Relaxed structures: In0.6875Al0.3125As/In0.9375Al0.0625As0.1875P0.8125 on InP(001)

Each layer is strained to the substrate's lattice, and an alloy is one quasirandom cell.

A superlattice of the two layers (Al8As28In40P20), relaxed in r2SCAN:
96
Lattice="8.3226 0 0 0 8.3226 0 0 0 35.7742" pbc="T T T"
Al 4.159 0 0.7
In 4.17 4.158 0.707
In 8.315 4.163 0.707
In 0.004 8.317 0.702
As 2.194 0.001 2.18
As 6.13 0.009 2.166
As 6.242 4.149 2.257
As 2.082 4.158 2.251
In 2.12 2.07 3.8
In 6.204 2.064 3.801
In 2.123 6.25 3.788
In 6.205 6.255 3.759
As 0 2.07 5.322
As 8.308 6.255 5.281
As 4.163 2.18 5.441
As 4.183 6.142 5.401
Al 4.181 4.18 6.877
In 8.297 4.181 6.872
In 4.184 8.306 6.867
In 8.294 8.305 6.869
As 2.187 4.264 8.315
As 6.13 4.163 8.409
As 2.079 8.222 8.379
As 6.238 0.002 8.475
In 2.115 2.088 9.789
Al 6.207 2.084 9.795
Al 2.113 6.24 9.786
Al 6.211 6.242 9.791
As 0.002 6.232 11.081
As 8.223 2.091 11.176
As 4.161 6.342 11.193
As 4.263 1.982 11.287
In 4.174 4.185 12.698
In 8.308 4.188 12.706
Al 4.18 8.301 12.711
In 8.305 8.297 12.714
As 2.083 4.165 14.239
As 2.193 8.316 14.164
As 6.128 8.298 14.205
As 6.238 4.182 14.263
In 2.124 2.066 15.779
In 6.199 2.077 15.78
In 6.193 6.243 15.823
In 2.131 6.253 15.793
As 8.321 2.065 17.289
As 0.007 6.254 17.302
As 4.163 2.19 17.423
As 4.155 6.137 17.448
In 4.198 0.008 18.871
In 8.281 0 18.866
In 0.007 4.158 18.856
Al 4.157 4.157 18.909
P 6.151 4.161 20.239
P 2.175 4.158 20.264
As 2.076 -0.001 20.372
P 6.242 8.322 20.368
In 2.098 2.143 21.836
In 6.225 2.115 21.779
In 2.096 6.176 21.838
In 6.227 6.206 21.783
P 4.18 2.099 23.294
P 8.305 2.109 23.254
P 4.179 6.224 23.297
P 8.306 6.215 23.27
In 4.204 0.001 24.737
In 8.282 0.01 24.716
In 4.169 4.161 24.78
In 8.314 4.152 24.761
P 2.073 4.153 26.225
P 6.249 4.154 26.228
As 2.082 0.013 26.259
P 6.242 0.013 26.259
In 6.227 2.111 27.731
In 2.061 6.184 27.741
In 6.262 6.22 27.693
In 2.098 2.145 27.78
P 8.308 2.107 29.196
P 8.306 6.214 29.196
P 4.179 2.206 29.271
As 4.179 6.12 29.276
In 4.202 0.044 30.633
In 8.28 -0.001 30.608
Al 4.174 4.114 30.711
In 8.311 4.158 30.705
As 2.073 0.004 32.113
P 6.247 0.005 32.118
P 2.194 4.148 32.068
P 6.129 4.149 32.09
In 2.113 2.118 33.618
In 6.211 2.075 33.589
In 2.124 6.196 33.6
In 6.2 6.241 33.569
P 8.317 2.093 35.02
P 8.316 6.225 35
P 4.168 1.979 35.125
P 4.169 6.34 35.125
